Relaxed crystal structures

LiBaN (P42/mmc), relaxed in r2SCAN:
{"group": "P4_2/mmc", "cell": {"a": 4.011, "c": 7.679}, "sites": [["Ba", "2e", 0, 0, 0.25], ["Li", "2b", 0.5, 0.5, 0], ["N", "2c", 0, 0.5, 0]]}
